Relaxed structures from a DFT study of the reaction Si-C + NH3 → Si-NH2 + H-C of one molecule with one Si-C bond in hydrogenated amorphous silicon carbonitride (SiCN:H) with 21% H (modelled as Si46N32C26H28)

They can include metastable forms, forms that only their symmetry keeps from distorting, and reference structures, such as a clean host or a free molecule. Many lattices were held, and may come from another functional. Learned potentials proposed many of the starting structures, and made any amorphous part.

A cell of the film after the reaction (26 C, 31 H, 33 N and 46 Si atoms), relaxed in r2SCAN+rVV10:
136
Lattice="11.2932 -0.0652 0.0186 -0.0687 11.1147 0.2766 0.0202 0.2723 11.0325" pbc="T T T"
N 8.892 1.603 0.209
C 5.515 1.402 0.338
Si 1.521 2.719 0.409
N 8.339 5.78 0.449
N 2.7 10.935 0.482
Si 6.997 9.123 0.587
C 5.302 9.794 0.67
Si 10.002 2.907 0.818
C 4.666 4.437 0.776
Si 3.052 5.393 0.799
H 10.557 7.018 0.795
N 11.119 10.861 0.863
N -0.028 6.379 0.984
Si 4.411 8.184 1.086
C 8.542 9.869 1.322
Si 4.621 2.689 1.412
C 6.079 7.307 1.364
H 9.229 9.005 1.353
C 2.872 2.218 1.49
N 0.181 2.315 1.458
Si 5.753 0.117 1.702
H 0.88 8.92 1.683
Si 2.822 0.436 1.866
Si 5.759 5.316 1.887
Si 0.047 0.678 2.133
Si 8.486 5.356 2.171
H 10.813 4.388 2.318
H 2.544 2.728 2.405
C 9.796 4.004 2.385
N 7.116 4.341 2.35
Si 0.756 6.71 2.44
N 0.713 8.412 2.548
N 7.057 0.507 2.602
N 3.626 8.252 2.645
C 2.336 5.698 2.653
N 1.476 0.127 2.892
Si 8.393 10.781 3.011
N 8.111 6.869 3.085
C 4.221 11.092 3.064
C 5.083 2.714 3.237
Si 6.347 7.317 3.243
C 9.952 0.738 3.322
H 1.258 8.875 3.267
C 5.121 5.913 3.446
H 11.143 6.194 3.518
Si 6.873 3.164 3.631
Si 3.575 6.801 3.592
Si 9.843 2.619 3.701
H 1.812 3.153 3.774
Si 4.146 9.438 3.766
Si 2.15 4.536 4.143
N 5.796 8.823 4.062
Si 4.574 1.164 4.198
N 8.263 2.547 4.326
Si 4.828 4.267 4.277
H 10.781 8.362 4.373
Si 8.561 7.712 4.519
C 8.411 9.678 4.597
Si 1.786 10.992 4.874
N 6.273 3.993 5.024
C 10.228 7.68 5.023
N 2.877 9.602 4.997
N 0.946 5.096 5.139
C 2.976 1.222 5.231
Si 6.668 9.861 5.201
C 5.845 0.357 5.328
H 2.513 2.201 5.306
N 3.502 4.445 5.314
Si 9.665 10.972 5.326
N 10.555 2.927 5.384
N 3.593 7.086 5.381
H 6.67 1.051 5.512
Si 0.047 6.491 5.599
N 7.48 6.82 5.598
Si 8.897 2.628 5.943
C 0.187 10.926 5.921
H 0.277 0.852 6.022
Si 6.965 5.158 5.958
H 10.08 8.213 5.975
H 6.89 7.454 6.139
Si 2.755 8.361 6.202
H 5.369 0.191 6.307
H 3.244 0.941 6.262
N 8.909 0.855 6.388
Si 0.311 4.031 6.35
N 8.255 4.162 6.483
Si 3.922 5.757 6.494
C 1.091 7.746 6.49
H 6.604 9.191 6.542
H 0.405 8.549 6.746
H 0.341 10.329 6.828
C 10.806 5.451 7.131
N 5.652 5.601 7.066
Si 9.295 4.71 7.682
Si 0.95 6.481 7.799
N 1.251 3.51 7.875
C 2.771 5.919 8.015
H 6.808 7.783 7.98
C 3.322 8.785 8.003
Si 8.901 1.046 8.114
H 4.417 8.854 8.127
C 9.686 2.773 8.24
H 2.945 9.796 8.224
H 4.662 3.338 8.304
Si 6.646 6.361 8.289
H 6.528 0.916 8.573
N 8.272 5.684 8.665
Si 2.597 4.33 8.9
N 7.394 1.196 9.03
H 4.342 0.32 9.084
H 9.046 2.924 9.114
Si 0.029 3.057 9.059
N 4.266 3.728 9.164
H 10.49 10.611 9.202
Si 2.688 7.465 9.255
C 0.798 7.163 9.454
N 9.634 11.074 9.501
H 0.119 8.014 9.578
H 8.211 8.781 9.582
H 1.074 10.587 9.572
N 5.985 6.165 9.841
N 1.091 2.04 10.028
Si 5.498 4.507 10.173
Si 8.517 4.905 10.199
N 7.496 8.511 10.246
N 7.115 3.781 10.284
C 10.37 4.302 10.342
Si 1.237 0.373 10.47
Si 7.234 2.084 10.548
H 4.46 6.958 10.473
Si 4.445 0.304 10.569
Si 0.352 5.739 10.616
C 1.887 4.686 10.722
Si 7.055 7.026 10.929
C 3.514 7.323 10.933
Si 9.592 0.232 10.974

A cell of the film with the gas or its products, at a minimum along the reaction's path (26 C, 31 H, 33 N and 46 Si atoms), relaxed in r2SCAN+rVV10:
136
Lattice="11.2786 -0.0256 -0.1867 -0.0251 11.1966 0.0234 -0.1869 0.023 10.8884" pbc="T T T"
N 10.225 10.735 -0.034
N 6.571 1.111 0.185
H 0.139 6.158 0.187
H 9.333 10.257 0.188
Si 4.712 0.944 0.312
Si 1.947 2.734 0.26
Si 3.65 5.807 0.27
Si 7.081 5.483 0.482
H 2.396 8.056 0.53
Si 0.453 4.756 0.584
C 1.02 1.173 0.74
C 3.442 7.751 0.702
Si 9.122 2.987 0.921
N 7.689 3.939 1.002
C 2.312 4.507 1.02
Si 6.937 8.379 1.015
N 7.667 9.996 0.986
H 1.777 0.439 1.067
H 5.174 4.212 1.062
C 5.265 5.318 1.117
N 10.444 4.078 1.393
N 7.794 6.894 1.395
Si 10.822 0.539 1.596
H 4.533 1.047 1.768
H 7.129 3.659 1.806
Si 7.509 0.274 1.875
C 8.999 1.376 1.949
H 10.985 10.292 2.03
N 5.76 8.588 2.24
H 2.632 1.356 2.45
Si 4.051 8.297 2.403
Si 2.64 4.018 2.795
Si 10.497 4.583 3.046
Si 5.191 5.559 2.989
C 2.758 2.176 3.142
Si 8.134 6.488 3.088
H 9.449 9.076 3.299
N 9.867 6.178 3.376
N 3.379 9.662 3.372
C -0.035 1.192 3.513
N 6.946 5.212 3.469
N 4.162 6.967 3.462
Si 9.586 1.865 3.681
H 3.682 2.029 3.695
C 1.005 4.269 3.741
N 4.084 4.441 3.689
C 6.727 10.87 3.657
Si 6.552 8.925 3.76
N 9.308 3.583 3.869
Si 1.181 2.382 4.078
C 10.036 9.089 4.229
Si 4.742 10.506 4.288
H 7.053 2.821 4.461
C 7.614 7.598 4.468
Si 10.766 10.851 4.494
Si 7.77 4.097 4.574
Si 10.59 7.29 4.559
Si 2.532 9.709 5.013
H 5.484 3.014 5.112
Si 4.3 7.491 5.109
C 5.372 8.988 5.109
C 9.391 0.794 5.193
N 0.897 6.935 5.172
Si 7.682 0.11 5.338
Si 1.186 5.233 5.285
H 5.89 1.293 5.351
H 10.546 3.837 5.427
Si 4.196 4.721 5.414
C 3.652 0.04 5.508
Si 8.799 8.496 5.572
N 5.168 6.102 5.689
C 0.955 10.506 5.668
N 1.366 2.224 5.782
H 4.065 2.53 5.926
C 4.927 3.211 6.033
Si 6.821 6.469 5.954
Si 2.045 0.72 6.099
N 6.583 1.175 6.088
C 11.103 4.494 6.113
N 2.708 5.104 6.121
C 2.949 8.237 6.118
N 9.771 7.135 6.176
C 7.857 4.955 6.322
C 7.883 9.828 6.497
Si 6.212 9.095 6.692
Si 9.678 5.447 6.803
Si 1.424 7.522 6.796
H 3.555 8.66 6.932
Si 9.763 1.097 7.005
Si 0.708 3.112 7.091
Si 5.896 2.254 7.263
N 6.659 7.542 7.324
Si 3.977 11.074 7.33
H 8.44 1.358 7.547
Si 0.609 10.329 7.534
N 5.072 9.835 7.693
N 10.76 2.252 7.771
N 0.637 8.666 7.827
N 10.233 10.789 7.787
C 2.17 0.254 7.935
Si 2.624 5.069 7.895
N 1.384 6.246 7.974
H 11.069 8.267 8.07
C 4.639 1.354 8.168
C 2.141 3.353 8.204
Si 8.638 10.09 8.167
Si 7.736 4.461 8.252
N 9.464 4.643 8.422
N 6.98 2.872 8.482
Si 2.974 1.801 8.746
H 5.353 9.876 8.658
H 4.357 6.455 8.935
H 1.138 6.615 8.888
N 8.684 8.506 8.929
H 5.132 0.865 9.006
Si 7.18 7.542 8.971
Si 10.217 3.219 9.108
H 1.613 3.641 9.122
H 3.425 8.692 9.129
H 5.987 5.731 9.25
N 7.593 11.15 9.209
H 4.536 4.722 9.319
C 3.814 5.552 9.258
C 7.062 5.74 9.482
Si 7.516 1.667 9.682
H 9.213 8.453 9.8
H 9.97 0.108 9.975
N 9.042 2.429 10.154
C 6.105 8.483 10.17
N 0.336 3.578 10.256
Si 4.255 8.828 10.344
Si 6.493 10.444 10.449
N 3.226 1.967 10.483
H 0.662 0.923 10.568
H 10.775 10.069 10.706
N 4.675 10.528 10.668

A cell of the film with the gas or its products, at a minimum along the reaction's path (26 C, 31 H, 33 N and 46 Si atoms), relaxed in r2SCAN+rVV10:
136
Lattice="11.2786 -0.0256 -0.1867 -0.0251 11.1966 0.0234 -0.1869 0.023 10.8884" pbc="T T T"
N 6.564 1.158 0.2
Si 1.878 2.756 0.228
H 0.113 6.207 0.205
N 0.368 8.853 0.17
Si 4.694 0.965 0.321
Si 3.634 5.851 0.272
Si 7.053 5.557 0.478
H 2.412 8.129 0.547
C 0.818 1.222 0.623
Si 0.437 4.811 0.587
H 10.966 8.466 0.65
C 3.45 7.782 0.709
H 1.504 0.4 0.903
Si 9.079 3.085 0.916
N 7.658 4.024 1.002
C 2.285 4.53 1.018
Si 6.947 8.441 1.029
N 7.669 10.051 1.004
H 5.176 4.253 1.051
C 5.244 5.36 1.12
N 10.43 4.123 1.398
N 7.787 6.942 1.404
H 10.472 10.503 1.462
Si 10.706 0.76 1.626
H 4.526 1.076 1.777
H 7.116 3.75 1.82
Si 7.49 0.33 1.859
C 8.935 1.507 1.96
N 5.761 8.626 2.253
H 2.547 1.394 2.365
Si 4.053 8.325 2.403
Si 2.623 4.04 2.786
Si 5.176 5.587 2.99
C 2.709 2.186 3.089
Si 10.488 4.62 3.052
Si 8.121 6.525 3.092
H 9.433 9.108 3.286
N 9.859 6.215 3.374
N 3.38 9.69 3.381
C -0.061 1.173 3.511
N 6.937 5.243 3.475
N 4.161 6.996 3.471
H 3.642 1.991 3.612
Si 9.552 1.906 3.708
C 0.99 4.281 3.744
N 4.068 4.458 3.685
C 6.723 10.915 3.667
Si 6.55 8.968 3.767
N 9.313 3.625 3.897
Si 1.163 2.393 4.069
C 10.032 9.116 4.209
Si 4.739 10.54 4.295
H 7.062 2.851 4.472
C 7.608 7.634 4.475
Si 10.744 10.86 4.517
Si 7.762 4.137 4.588
Si 10.586 7.319 4.556
Si 2.529 9.738 5.013
H 5.5 3.055 5.123
Si 4.301 7.527 5.114
C 5.375 9.026 5.121
C 9.388 0.825 5.21
N 0.894 6.957 5.163
Si 1.177 5.254 5.286
Si 7.673 0.144 5.355
H 5.886 1.326 5.365
H 10.534 3.873 5.436
Si 4.188 4.749 5.414
C 3.645 0.076 5.512
Si 8.793 8.53 5.576
N 5.159 6.132 5.698
C 0.946 10.531 5.667
N 1.33 2.236 5.772
H 4.075 2.55 5.909
C 4.925 3.243 6.036
Si 6.811 6.508 5.962
Si 2.034 0.741 6.102
N 6.576 1.208 6.106
C 11.095 4.528 6.12
N 2.698 5.122 6.12
C 2.947 8.268 6.121
N 9.77 7.171 6.172
C 7.846 4.994 6.325
C 7.895 9.867 6.514
Si 6.219 9.137 6.703
Si 9.668 5.484 6.805
Si 1.423 7.544 6.787
H 3.548 8.69 6.939
Si 9.761 1.125 7.033
Si 0.694 3.14 7.089
Si 5.886 2.289 7.279
N 6.666 7.582 7.33
Si 3.975 11.109 7.335
Si 0.606 10.351 7.542
H 8.433 1.38 7.559
N 5.076 9.877 7.7
N 10.742 2.299 7.779
N 0.611 8.681 7.802
N 10.245 10.823 7.808
C 2.163 0.273 7.935
Si 2.62 5.088 7.896
N 1.386 6.27 7.969
H 11.002 8.296 7.971
C 4.626 1.39 8.186
C 2.132 3.369 8.2
Si 8.655 10.137 8.202
Si 7.718 4.504 8.258
N 9.445 4.697 8.422
N 6.974 2.908 8.491
H 5.345 9.915 8.67
Si 2.952 1.812 8.757
H 4.34 6.482 8.934
H 1.145 6.643 8.883
N 8.694 8.552 8.95
H 5.125 0.892 9.015
Si 7.191 7.593 8.98
Si 10.192 3.275 9.106
H 1.596 3.669 9.11
H 3.441 8.717 9.134
H 5.975 5.799 9.24
N 7.611 11.194 9.232
H 4.533 4.753 9.331
C 3.804 5.577 9.262
C 7.047 5.791 9.481
Si 7.521 1.704 9.696
H 9.179 8.566 9.852
N 9.024 2.501 10.168
N 0.312 3.661 10.235
H 0.169 8.286 10.23
C 6.117 8.527 10.182
Si 4.261 8.857 10.357
H 0.33 1.006 10.473
N 3.162 1.955 10.504
Si 6.515 10.478 10.461
N 4.682 10.56 10.671
H -0.132 9.802 10.772

A cell of the film after the reaction (26 C, 31 H, 33 N and 46 Si atoms), relaxed in r2SCAN+rVV10:
136
Lattice="11.2786 -0.0256 -0.1867 -0.0251 11.1966 0.0234 -0.1869 0.023 10.8884" pbc="T T T"
H 11.109 1.494 -0.09
N 6.524 1.138 0.127
Si 1.912 2.789 0.122
Si 3.623 5.825 0.235
Si 4.685 0.954 0.253
H 0.123 6.25 0.292
C 0.849 1.279 0.419
Si 7.046 5.545 0.433
H 2.393 8.095 0.503
Si 0.429 4.816 0.559
C 3.43 7.762 0.679
H 9.825 10.175 0.773
Si 9.055 3.068 0.878
N 7.645 4.016 0.956
H 5.173 4.239 0.989
C 2.288 4.513 0.98
Si 6.936 8.42 0.997
N 10.799 10.046 1.047
N 7.622 10.056 0.991
C 5.239 5.345 1.076
N 10.429 4.077 1.349
N 7.787 6.925 1.366
H 9.443 0.81 1.459
H 10.872 9.157 1.536
H 4.518 1.042 1.715
Si 0.548 0.149 1.833
H 7.104 3.741 1.774
Si 7.331 0.31 1.868
C 8.741 1.501 1.947
N 5.752 8.583 2.22
H 1.743 10.626 2.248
H 2.624 1.389 2.28
Si 4.051 8.278 2.387
Si 2.626 3.998 2.749
C 2.713 2.148 3.049
Si 10.488 4.56 3.007
Si 5.182 5.543 2.951
Si 8.123 6.483 3.051
N 9.854 6.153 3.342
H 9.414 9.067 3.268
C -0.04 1.04 3.371
N 6.944 5.198 3.428
N 4.171 6.945 3.445
N 3.408 9.612 3.392
Si 9.586 1.804 3.575
H 3.629 1.95 3.602
N 4.075 4.414 3.644
C 0.988 4.224 3.699
Si 6.538 8.911 3.742
C 6.665 10.867 3.652
N 9.329 3.535 3.823
Si 1.145 2.318 4.01
C 10.031 9.059 4.177
Si 4.747 10.48 4.293
H 7.054 2.802 4.396
C 7.613 7.591 4.438
Si 7.779 4.072 4.523
Si 10.58 7.264 4.521
Si 10.756 10.796 4.471
Si 2.539 9.677 5.005
C 9.422 0.785 5.133
H 5.517 3.029 5.076
N 0.894 6.916 5.123
Si 4.302 7.473 5.094
C 5.38 8.964 5.109
Si 1.174 5.209 5.24
Si 7.692 0.11 5.311
H 5.909 1.294 5.315
H 10.527 3.826 5.38
Si 4.189 4.702 5.375
C 3.646 0.027 5.486
Si 8.799 8.486 5.549
C 0.952 10.466 5.64
N 1.302 2.171 5.718
N 5.164 6.081 5.675
H 4.094 2.49 5.846
Si 6.818 6.461 5.92
C 4.931 3.197 5.986
Si 2.031 0.688 6.067
N 6.598 1.18 6.057
C 11.087 4.483 6.063
N 2.697 5.079 6.075
N 9.773 7.125 6.137
C 2.949 8.206 6.106
C 7.851 4.943 6.264
C 7.907 9.836 6.48
Si 6.235 9.094 6.676
Si 9.665 5.444 6.755
Si 1.41 7.502 6.762
H 3.549 8.621 6.929
Si 9.773 1.094 6.974
Si 0.686 3.096 7.033
Si 5.897 2.252 7.227
N 6.695 7.542 7.293
Si 3.979 11.063 7.303
H 8.434 1.328 7.486
Si 0.612 10.311 7.521
N 10.729 2.282 7.741
N 5.085 9.832 7.669
N 0.642 8.648 7.798
N 10.255 10.797 7.755
C 2.171 0.24 7.902
Si 2.608 5.051 7.852
N 1.359 6.215 7.925
C 4.642 1.349 8.131
C 2.133 3.323 8.135
Si 7.709 4.478 8.205
Si 8.676 10.113 8.172
H -0.159 8.278 8.31
N 6.979 2.878 8.44
N 9.43 4.687 8.374
H 5.357 9.88 8.637
Si 2.972 1.787 8.697
H 1.095 6.567 8.841
H 4.319 6.456 8.889
Si 7.208 7.566 8.948
N 8.709 8.531 8.93
H 5.14 0.869 8.97
H 1.58 3.62 9.038
Si 10.19 3.283 9.057
H 3.438 8.673 9.1
C 3.788 5.549 9.222
H 5.968 5.79 9.196
N 7.625 11.169 9.202
H 4.524 4.731 9.293
C 7.04 5.765 9.438
Si 7.521 1.683 9.652
H 9.216 8.529 9.82
N 9.02 2.493 10.131
N 0.317 3.744 10.146
C 6.119 8.505 10.146
Si 4.258 8.834 10.319
N 3.211 1.986 10.435
Si 6.501 10.466 10.417
H 1.039 0.623 10.522
N 4.663 10.536 10.623

A cell of the film with the gas or its products, at a minimum along the reaction's path (26 C, 31 H, 33 N and 46 Si atoms), relaxed in r2SCAN+rVV10:
136
Lattice="10.6766 -0.1583 -0.1676 -0.1569 11.6929 0.0446 -0.16 0.0459 11.3852" pbc="T T T"
Si 6.551 5.17 0.204
H 1.884 7.617 0.229
Si 3.759 9.543 0.216
C 6.709 11.183 0.215
H 1.191 4.803 0.303
C 3.677 11.337 0.346
H 2.096 1.529 0.361
H 7.463 0.378 0.461
Si 4.672 3 0.53
N 5.637 6.674 0.488
H 1.429 11.118 0.823
H 10.532 6.996 1.288
C 9.485 7.325 1.303
H 6.973 3.096 1.354
C 6.154 3.83 1.381
Si 9.37 9.143 1.47
N 4.924 9.097 1.573
H 9.857 0.625 1.726
N 3.852 2.129 1.792
Si 6.176 10.339 1.839
Si 3.965 0.406 2.046
H 8.951 6.683 2.002
Si 5.022 7.404 1.98
H 2.645 8.069 2.017
Si 1.048 11.171 2.231
H 2.639 6.354 2.312
H 0.51 1.855 2.429
H 5.949 4.074 2.425
C 7.779 9.554 2.415
C 0.06 0.863 2.544
N 0.11 9.736 2.483
H 6.274 0.879 2.647
C 3.174 7.279 2.562
H 3.891 2.657 2.669
H 6.979 6.1 2.701
H 3.985 4.943 2.917
C 5.658 0.029 2.999
H 8.099 10.372 3.095
N 2.539 11.495 3.168
C 6.331 6.77 3.282
Si 7.417 8.29 3.733
H 1.521 4.341 3.781
N 4.049 4.878 3.929
Si 10.428 8.971 3.877
Si 10.285 0.405 4.123
H 8.617 1.955 4.176
H 0.982 8.374 4.244
N 9.08 7.896 4.287
N 8.71 0.975 4.448
Si 2.96 7.668 4.403
H 1.497 1.899 4.688
Si 5.308 5.869 4.67
N 10.02 10.406 4.7
H 6.264 1.989 4.835
Si 2.494 4.917 4.755
Si 2.994 11.175 4.84
N 6.484 9.138 4.929
Si 5.884 0.555 5.003
C 3.314 9.377 5.116
N 1.836 6.546 5.209
N 4.414 7.186 5.196
N 0.709 1.589 5.259
H 7.528 6.616 5.642
Si 4.944 8.715 5.621
N 4.284 0.498 5.736
H 0.241 4.752 5.785
Si 8.771 7.346 5.906
H 2.456 2.882 5.998
N 1.784 11.136 6.028
Si 8.653 0.794 6.172
C 2.767 3.899 6.232
H 0.356 3.211 6.257
C 5.664 5.247 6.421
Si 10.01 9.859 6.372
H 7.992 2.965 6.459
Si 7.011 9.713 6.503
C 6.922 11.59 6.522
N 0.243 4.168 6.622
H 6.651 4.792 6.578
Si 0.888 7.09 6.596
N 0.674 8.821 6.604
Si 2.199 9.61 6.604
Si 1.085 0.682 6.702
N 9.939 6.382 6.695
N 8.746 2.38 6.832
H 9.956 4.062 6.77
C 10.096 -0.12 6.988
C 8.565 8.878 6.981
Si 4.41 3.981 7.061
H 7.751 6.033 7.348
C 5.571 8.83 7.371
Si 4.161 1.003 7.531
N 5.039 2.481 7.713
Si 5.616 6.867 7.734
Si 1.999 4.62 7.867
C 2.22 0.989 8.213
C 1.478 6.431 8.23
C 7.373 6.53 8.235
C 2.806 9.515 8.349
Si 6.966 0.314 8.351
N 3.62 4.577 8.415
Si 10.283 6.028 8.431
Si 8.909 2.66 8.554
Si 4.616 9.79 8.643
Si 8.27 8.06 8.656
N 9.102 4.409 8.783
C 5.03 11.594 8.81
Si 9.711 11.576 8.827
N 7.365 1.928 9.032
N 10.148 1.564 9.132
Si 1.975 11.007 9.147
N 1.304 3.804 9.234
Si 2.633 7.722 9.198
N 8.101 11.045 9.162
Si 5.852 2.692 9.332
C 4.447 6.91 9.258
Si 1.166 2.117 9.425
Si 7.653 5.151 9.392
N 0.345 10.66 9.534
C 9.829 7.483 9.569
Si 4.357 5.131 9.776
C 6.045 4.414 9.863
C 7.314 8.391 10.277
N 4.723 9.318 10.327
Si 5.56 7.83 10.479
Si 0.09 9.181 10.459
Si 7.777 10.158 10.626
Si 5.12 0.219 10.672
N 5.055 1.958 10.681
Si 1.89 3.927 10.897
C 1.941 8.499 10.931
N 7.956 5.634 11.025
Si 8.628 7.188 11.013
N 1.611 2.242 11.069
N 3.556 4.347 11.162
N 9.416 9.804 11.268

A cell of the film after the reaction (26 C, 31 H, 33 N and 46 Si atoms), relaxed in r2SCAN+rVV10:
136
Lattice="10.6766 -0.1583 -0.1676 -0.1569 11.6929 0.0446 -0.16 0.0459 11.3852" pbc="T T T"
N 9.5 9.774 -0.091
Si 6.409 5.219 0.155
Si 3.694 9.581 0.238
C 6.663 11.196 0.229
H 2.205 1.385 0.267
H 1.815 7.672 0.283
C 3.637 11.378 0.348
H 7.418 0.393 0.464
Si 4.665 3.008 0.502
N 5.501 6.704 0.48
H 1.253 4.626 0.673
H 1.398 11.08 0.847
H 10.417 6.977 1.265
C 9.379 7.331 1.304
H 6.935 3.204 1.403
C 6.082 3.894 1.361
Si 9.31 9.152 1.494
N 4.865 9.142 1.582
H 9.827 0.614 1.738
N 3.827 2.164 1.774
Si 6.13 10.367 1.853
H 8.846 6.698 2.01
Si 4.934 7.451 1.992
Si 3.929 0.439 2.062
H 2.588 8.221 2.138
H 2.509 6.483 2.315
Si 1.014 11.157 2.251
H 0.492 1.839 2.424
H 5.811 4.189 2.378
C 7.728 9.582 2.435
N 0.068 9.719 2.502
C 0.032 0.853 2.553
H 3.861 2.723 2.633
C 3.089 7.367 2.609
H 6.245 0.912 2.657
H 6.9 6.153 2.682
H 3.77 5.108 2.909
C 5.624 0.066 3.009
H 8.05 10.401 3.113
N 2.511 11.507 3.184
C 6.255 6.814 3.275
Si 7.35 8.322 3.748
H 1.342 4.346 3.893
N 3.876 5.051 3.915
Si 10.379 8.965 3.898
Si 10.262 0.419 4.136
H 8.611 1.976 4.14
N 9.014 7.913 4.294
H 0.895 8.309 4.284
N 8.683 1.004 4.448
Si 2.934 7.629 4.476
Si 5.215 5.894 4.642
H 1.456 1.952 4.72
N 9.994 10.414 4.718
H 6.196 2.012 4.855
H 3.76 2.819 4.852
Si 2.328 4.803 4.906
N 6.431 9.199 4.938
Si 2.952 11.171 4.864
Si 5.862 0.565 5.02
C 3.239 9.373 5.147
N 0.669 1.611 5.271
N 4.416 7.23 5.257
N 1.857 6.523 5.353
H 7.476 6.628 5.637
Si 4.895 8.776 5.639
C 3.248 3.341 5.659
N 4.281 0.435 5.775
Si 8.725 7.348 5.907
N 1.745 11.164 6.059
Si 8.65 0.874 6.177
H 2.625 2.632 6.202
H 8.452 3.223 6.263
H 0.785 3.306 6.427
C 5.627 5.232 6.388
Si 9.962 9.883 6.393
C 7.079 -0.047 6.487
H 0.075 4.752 6.528
H 6.631 4.803 6.512
Si 6.978 9.757 6.509
N 0.988 4.291 6.629
N 0.619 8.836 6.646
Si 2.141 9.633 6.63
Si 1.04 0.717 6.718
N 9.891 6.35 6.694
Si 0.843 7.107 6.656
N 8.89 2.474 6.797
Si 4.43 3.889 6.939
C 10.056 -0.092 7.009
C 8.517 8.891 6.981
H 7.67 6.079 7.324
C 5.528 8.879 7.385
Si 4.137 0.994 7.553
Si 5.531 6.887 7.682
N 5.02 2.467 7.754
Si 1.78 4.774 8.148
C 2.179 1.04 8.236
N 3.431 4.528 8.162
C 7.29 6.571 8.213
Si 6.95 0.344 8.35
C 1.346 6.533 8.371
C 2.744 9.56 8.376
Si 8.919 2.74 8.514
Si 10.136 6.086 8.473
Si 8.171 8.105 8.659
Si 4.563 9.818 8.656
Si 9.826 -0.071 8.805
N 9.053 4.486 8.793
C 5.013 11.608 8.832
N 7.38 1.974 8.978
N 10.114 1.614 9.152
C 4.332 6.882 9.208
Si 1.918 11.051 9.17
N 8.064 11.072 9.184
Si 5.857 2.692 9.319
Si 2.548 7.79 9.257
Si 7.558 5.189 9.357
Si 1.122 2.15 9.481
N 1.187 3.88 9.462
Si 4.224 5.063 9.599
C 9.718 7.538 9.591
N 0.292 10.704 9.574
C 5.939 4.44 9.778
C 7.203 8.421 10.274
N 4.615 9.303 10.325
Si 5.45 7.82 10.458
Si 0.012 9.219 10.487
Si 7.712 10.176 10.638
Si 5.095 0.233 10.685
N 5.092 1.965 10.689
N 7.819 5.672 10.993
Si 8.507 7.224 11.016
C 1.867 8.549 10.977
N 1.593 2.158 11.12
Si 1.853 3.855 11.08
N 3.522 4.298 11.054

A cell of the film with the gas or its products, at a minimum along the reaction's path (26 C, 31 H, 33 N and 46 Si atoms), relaxed in r2SCAN+rVV10:
136
Lattice="10.6766 -0.1583 -0.1676 -0.1569 11.6929 0.0446 -0.16 0.0459 11.3852" pbc="T T T"
Si 6.612 5.22 0.172
Si 3.722 9.61 0.206
C 6.695 11.204 0.208
H 1.83 7.754 0.258
C 3.704 11.396 0.361
H 7.43 0.405 0.473
N 5.643 6.692 0.466
Si 4.862 2.996 0.551
H 1.442 4.155 0.746
H 1.43 11.057 0.779
H 10.459 7.06 1.239
C 9.415 7.396 1.231
H 7.182 3.177 1.335
C 6.323 3.864 1.374
N 4.889 9.091 1.542
Si 9.334 9.207 1.453
H 9.852 0.598 1.629
N 3.965 2.167 1.784
Si 6.146 10.336 1.824
H 8.857 6.751 1.908
Si 3.987 0.435 2.037
Si 4.985 7.395 1.964
H 2.599 8.03 1.978
Si 1.048 11.171 2.179
H 0.488 1.846 2.345
H 2.618 6.314 2.305
H 6.118 4.103 2.42
C 7.741 9.548 2.411
C 0.042 0.852 2.462
C 3.133 7.255 2.538
N 0.102 9.734 2.451
H 6.287 0.858 2.635
H 3.995 2.689 2.666
H 6.91 6.057 2.709
C 5.65 0.026 2.992
H 3.8 4.791 3.034
H 8.032 10.354 3.118
N 2.53 11.531 3.121
C 6.263 6.733 3.28
Si 7.386 8.255 3.717
Si 10.397 8.963 3.841
H 1.368 4.34 3.859
Si 10.249 0.405 4.041
N 3.889 4.834 4.048
H 8.551 1.944 4.057
H 0.96 8.385 4.221
N 9.064 7.864 4.254
N 8.67 0.974 4.353
Si 2.902 7.675 4.378
H 1.405 2.002 4.617
N 9.975 10.406 4.643
Si 5.202 5.847 4.681
H 6.214 2.009 4.784
Si 2.959 11.192 4.792
Si 2.301 4.945 4.85
N 6.43 9.128 4.877
Si 5.853 0.576 4.957
C 3.272 9.393 5.061
N 0.645 1.617 5.176
N 1.774 6.593 5.222
N 4.353 7.201 5.172
H 7.555 6.529 5.584
Si 4.895 8.726 5.578
N 4.251 0.505 5.694
Si 8.79 7.271 5.885
N 1.726 11.141 5.952
Si 8.62 0.853 6.082
H 9.42 3.015 6.097
H 2.065 3.002 6.243
Si 9.958 9.87 6.318
C 7.058 -0.073 6.41
C 2.451 4.004 6.416
C 5.54 5.255 6.435
Si 6.976 9.725 6.425
Si 2.143 9.616 6.534
Si 1.027 0.71 6.6
H 6.495 4.734 6.604
Si 0.845 7.085 6.625
N 0.624 8.825 6.586
N 8.78 2.472 6.677
N 9.947 6.306 6.735
C 10.05 -0.104 6.918
C 8.517 8.874 6.885
Si 4.263 4.005 7.072
H 7.683 6.096 7.287
C 5.523 8.865 7.328
Si 4.119 1.015 7.472
N 4.935 2.515 7.681
Si 5.558 6.896 7.722
C 2.191 1.002 8.093
Si 2.05 4.75 8.13
C 7.324 6.593 8.184
Si 6.939 0.333 8.265
C 1.469 6.516 8.298
C 2.768 9.54 8.292
Si 8.884 2.736 8.385
N 3.654 4.615 8.503
Si 10.303 6.131 8.61
Si 8.191 8.16 8.575
Si 4.58 9.834 8.602
Si 9.832 -0.035 8.714
N 9.029 4.416 8.717
N 7.353 1.96 8.832
C 5.008 11.63 8.768
Si 1.904 11.026 8.982
N 10.139 1.64 9.066
N 8.077 11.097 9.113
Si 2.615 7.795 9.217
Si 5.861 2.717 9.255
Si 7.629 5.195 9.301
C 4.423 6.952 9.281
Si 1.178 2.072 9.362
N 1.388 3.772 9.402
C 9.748 7.72 9.48
N 0.315 10.764 9.501
C 6.079 4.431 9.845
Si 4.412 5.171 9.844
C 7.241 8.494 10.216
H 0.285 4.644 10.327
N 4.657 9.373 10.295
Si 0.027 9.307 10.43
N -0.03 5.597 10.55
Si 5.522 7.898 10.475
Si 7.751 10.238 10.591
Si 5.129 0.236 10.651
N 5.164 1.974 10.66
N 1.799 1.926 10.946
N 7.96 5.758 10.922
Si 8.557 7.358 10.928
C 1.891 8.598 10.918
H 9.793 5.359 10.952
Si 2.112 3.593 11.064
H 0.694 6.106 11.056
N 3.677 4.298 11.215
H 2.3 1.127 11.339
N 9.372 9.913 11.265
